Relaxed structures from a DFT study of F at the asymmetric 31° grain boundary (-5 -3 4)/(-3 2 1) in θ-CuAl2

They can include metastable forms and reference structures, such as a clean host or a free molecule. Learned potentials proposed many of the starting structures, and made any amorphous part.

The guest in the perfect crystal (Al96Cu48F), relaxed in r2SCAN:
145
Lattice="12.9551 0 0 -0.4446 12.9475 0 -6.393 -6.3407 12.3674" pbc="T T T"
Al 3.421 2.208 0.237
Al 7.595 6.525 0.246
Cu 8.546 0.093 0.402
Cu -0.217 4.39 0.391
Cu 3.958 8.703 0.384
Al 11.778 10.862 0.371
Al 6.265 3.636 0.519
Al 1.65 12.265 0.535
Al 10.422 7.965 0.591
Al 6.254 0.985 1.022
Al 10.434 5.302 1.024
Al 1.649 9.604 1.029
Cu 3.958 4.532 1.147
Cu -0.202 0.236 1.189
Cu 8.105 8.842 1.182
Al 9.106 2.408 1.307
Al 0.316 6.72 1.307
Al 4.483 11.03 1.293
Al 11.761 2.499 1.802
Al 2.975 6.807 1.777
Al 7.117 11.127 1.819
Cu 3.956 0.358 1.921
Cu 8.126 4.678 1.925
Cu -0.649 8.986 1.969
Al 10.431 -0.389 2.1
Al 1.649 3.921 2.064
Al 5.811 8.235 2.079
Al 1.655 1.271 2.565
Al 5.82 5.582 2.551
Al 9.984 9.897 2.597
Cu 8.121 0.508 2.712
Cu -0.656 4.819 2.71
Cu 3.509 9.133 2.699
Al 4.487 2.685 2.828
Al 8.664 7.003 2.851
Al -0.114 11.327 2.889
Al 2.983 -1.544 3.327
Al 7.149 2.781 3.331
Al -1.637 7.091 3.353
Cu -0.658 0.658 3.497
Cu 3.513 4.965 3.454
Cu 7.679 9.276 3.493
Al 5.82 -0.123 3.615
Al 9.994 4.211 3.613
Al 1.209 8.517 3.631
Al 9.989 1.558 4.114
Al 1.2 5.867 4.098
Al 5.371 10.172 4.115
Cu 3.512 0.778 4.232
Cu 7.686 5.107 4.236
Cu -1.103 9.419 4.275
Al 8.66 -1.346 4.398
Al -0.129 2.98 4.401
Al 4.047 7.292 4.376
Al 2.523 3.056 4.839
Al -1.633 -1.249 4.9
Al 6.701 7.38 4.877
Cu 7.688 0.927 5.017
Cu -1.1 5.25 5.029
Cu 3.065 9.564 5.019
Al 5.381 4.486 5.132
Al 1.199 0.165 5.164
Al 9.544 8.801 5.177
Al 5.378 1.824 5.628
Al 9.553 6.148 5.649
Al 1.205 -2.485 5.665
Cu -1.102 1.078 5.807
Cu 3.059 5.397 5.759
Cu 7.239 9.705 5.804
Al 4.047 -1.063 5.927
Al 8.247 3.256 5.909
Al -0.566 7.576 5.951
Al 6.702 -0.972 6.422
Al -2.074 3.353 6.435
Al 2.093 7.663 6.421
Cu 3.056 1.199 6.539
Cu 7.26 5.541 6.546
Cu -1.104 -3.097 6.582
Al -3.4 0.45 6.706
Al 0.761 4.779 6.699
Al 4.93 9.082 6.705
Al 4.942 6.418 7.138
Al -3.411 -2.2 7.209
Al 0.76 2.118 7.194
Cu 3.071 -2.954 7.337
Cu 7.263 1.342 7.326
Cu -1.549 5.681 7.345
Al 3.587 3.521 7.357
Al -0.567 -0.772 7.492
Al 7.769 7.858 7.482
Al 6.32 3.612 7.869
Al 2.092 -0.681 7.967
Al -2.529 7.954 7.978
Cu 7.237 -2.811 8.115
Cu -1.55 1.501 8.119
Cu 2.617 5.805 8.096
Al 4.943 0.747 8.191
Al 0.762 -3.568 8.26
Al -3.847 5.066 8.252
Al 4.931 -1.902 8.739
Al -3.849 2.407 8.745
Al 0.317 6.724 8.743
Cu -1.549 -2.669 8.893
Cu 2.613 1.655 8.867
Cu 6.807 5.949 8.879
Al 7.768 -0.485 9.03
Al -1.041 3.832 9.031
Al 3.146 8.167 9.017
Al 6.272 -4.689 9.521
Al -2.532 -0.398 9.519
Al 1.59 3.92 9.505
Cu 6.809 1.801 9.65
Cu 2.629 -2.523 9.661
Al 4.486 5.766 9.726
Cu -1.99 6.118 9.661
Al -3.855 -3.281 9.806
Al 0.318 1.033 9.802
F 4.486 4.021 10.047
Al 0.316 -1.624 10.29
Al -4.301 7.01 10.294
Cu 6.787 -2.382 10.435
Cu -1.994 1.924 10.435
Al 4.486 2.277 10.371
Cu 2.162 6.242 10.446
Al -1.007 -4.507 10.577
Al 3.144 -0.216 10.575
Al -5.573 4.123 10.591
Al 1.648 -4.42 11.066
Al 5.825 -0.125 11.079
Al -2.943 4.211 11.065
Cu -1.99 -2.236 11.203
Cu 2.164 2.093 11.217
Cu 6.359 6.387 11.229
Al 4.485 -3.003 11.357
Al -4.301 1.318 11.353
Al -0.134 5.636 11.351
Al -4.301 -1.337 11.836
Al -0.137 2.977 11.844
Al 4.473 -5.652 11.905
Cu 2.179 -2.094 11.981
Cu 6.354 2.238 12
Cu -2.434 6.541 11.976
Al -5.631 -4.224 12.129
Al -1.455 0.089 12.118
Al 2.651 4.43 12.227

The guest in the perfect crystal (Al96Cu48F), relaxed in r2SCAN:
145
Lattice="12.9551 0 0 -0.4446 12.9475 0 -6.393 -6.3407 12.3674" pbc="T T T"
Al 7.589 6.513 0.24
Al 3.445 2.201 0.251
Cu 8.535 0.081 0.383
Cu -0.228 4.377 0.383
Cu 3.976 8.68 0.385
Al 6.259 3.638 0.529
Al 10.416 7.984 0.508
Al 1.711 12.291 0.481
Al 6.254 0.989 1.019
Al 10.43 5.302 1.011
Al 1.711 9.551 0.986
Cu -0.222 0.441 1.117
Cu 3.949 4.523 1.167
Cu 8.092 8.834 1.164
Al 9.066 2.4 1.298
Al 0.366 6.655 1.277
Al 4.497 11.024 1.29
F -0.665 11.075 1.548
Al 11.702 2.546 1.82
Al 3.003 6.8 1.799
Al 7.128 11.124 1.807
Cu 3.977 0.366 1.934
Cu 8.12 4.678 1.931
Cu -0.665 8.761 1.98
Al 10.357 -0.35 2.111
Al 1.639 3.898 2.087
Al 5.815 8.212 2.078
Al 1.653 1.216 2.589
Al 5.81 5.563 2.568
Al 9.914 9.857 2.615
Cu 8.093 0.52 2.713
Cu -0.658 4.823 2.714
Cu 3.534 9.119 2.714
Al 8.624 7 2.846
Al 4.48 2.687 2.857
Al 0.441 -1.569 3.209
Al 3.044 -1.546 3.313
Al 7.129 2.788 3.342
Al -1.691 7.041 3.39
Cu -0.684 0.651 3.481
Cu 3.501 4.958 3.483
Cu 7.65 9.263 3.493
Al 5.814 -0.112 3.625
Al 9.984 4.217 3.616
Al 1.212 8.56 3.632
Al 9.969 1.572 4.131
Al 1.197 5.885 4.111
Al 5.367 10.18 4.118
Cu 3.514 0.784 4.261
Cu 7.674 5.102 4.252
Cu -1.13 9.405 4.261
Al 8.624 -1.341 4.398
Al -0.13 2.965 4.405
Al 4.038 7.285 4.406
Al -1.695 -1.256 4.888
Al 2.526 3.056 4.878
Al 6.688 7.37 4.89
Cu 7.671 0.939 5.032
Cu -1.098 5.231 5.039
Cu 3.07 9.568 5.037
Al 1.2 0.193 5.22
Al 5.368 4.488 5.165
Al 9.522 8.784 5.194
Al 1.198 -2.488 5.721
Al 5.368 1.838 5.658
Al 9.541 6.133 5.663
Cu -1.119 1.075 5.807
Cu 3.057 5.386 5.796
Cu 7.224 9.703 5.805
Al 4.045 -1.058 5.948
Al 8.212 3.258 5.938
Al -0.577 7.573 5.952
Al 6.701 -0.966 6.436
Al -2.089 3.35 6.439
Al 2.083 7.666 6.43
Cu -1.123 -3.104 6.584
Cu 3.064 1.217 6.576
Cu 7.236 5.529 6.569
Al -3.422 0.457 6.717
Al 0.757 4.77 6.71
Al 4.921 9.088 6.72
Al -3.426 -2.195 7.209
Al 0.746 2.12 7.217
Al 4.929 6.435 7.185
Cu 7.232 1.359 7.344
Cu -1.548 5.675 7.348
Cu 3.064 -2.957 7.356
Al -0.586 -0.774 7.489
Al 3.601 3.541 7.472
Al 7.765 7.863 7.479
Al 2.075 -0.682 7.992
Al 6.262 3.634 7.976
Al -2.534 7.944 7.985
Cu 7.224 -2.816 8.117
Cu -1.556 1.5 8.12
Cu 2.612 5.816 8.108
Al 4.929 0.74 8.247
Al 0.747 -3.576 8.279
Al -3.853 5.055 8.255
Al -3.858 2.403 8.748
Al 0.31 6.718 8.744
Al 4.919 -1.91 8.755
Cu -1.561 -2.669 8.896
Cu 2.612 1.642 8.888
Cu 6.798 5.964 8.88
Al 7.765 -0.49 9.026
Al -1.025 3.826 9.028
Al 3.148 8.141 9.035
Al 6.253 -4.714 9.512
Al -2.537 -0.399 9.527
Al 1.631 3.917 9.517
Cu 2.619 -2.526 9.669
Cu 6.795 1.784 9.658
Al 4.478 5.348 9.744
Cu -1.993 6.104 9.659
Al -3.865 -3.274 9.802
Al 0.308 1.021 9.806
Al 4.476 2.667 10.244
Al 0.307 -1.628 10.299
Al -4.291 7.024 10.271
Cu 6.774 -2.372 10.425
Cu -1.995 1.92 10.433
Cu 2.161 6.239 10.428
Al -1.012 -4.51 10.574
Al 3.15 -0.197 10.586
Al -5.585 4.116 10.577
Al 1.638 -4.425 11.059
Al 5.805 -0.106 11.06
Al -2.949 4.2 11.067
Cu -1.998 -2.242 11.213
Cu 2.162 2.076 11.204
Cu 6.361 6.402 11.203
Al -4.293 1.288 11.334
Al -0.136 5.627 11.346
Al 4.479 -3.026 11.354
Al 4.464 -5.7 11.833
Al -4.308 -1.358 11.849
Al -0.139 2.971 11.84
Cu 2.175 -2.098 11.982
Cu 6.36 2.209 11.984
Cu -2.418 6.544 11.972
Al -5.587 -4.181 12.074
Al -1.453 0.071 12.123
Al 2.632 4.406 12.151
Al 5.235 4.427 12.257
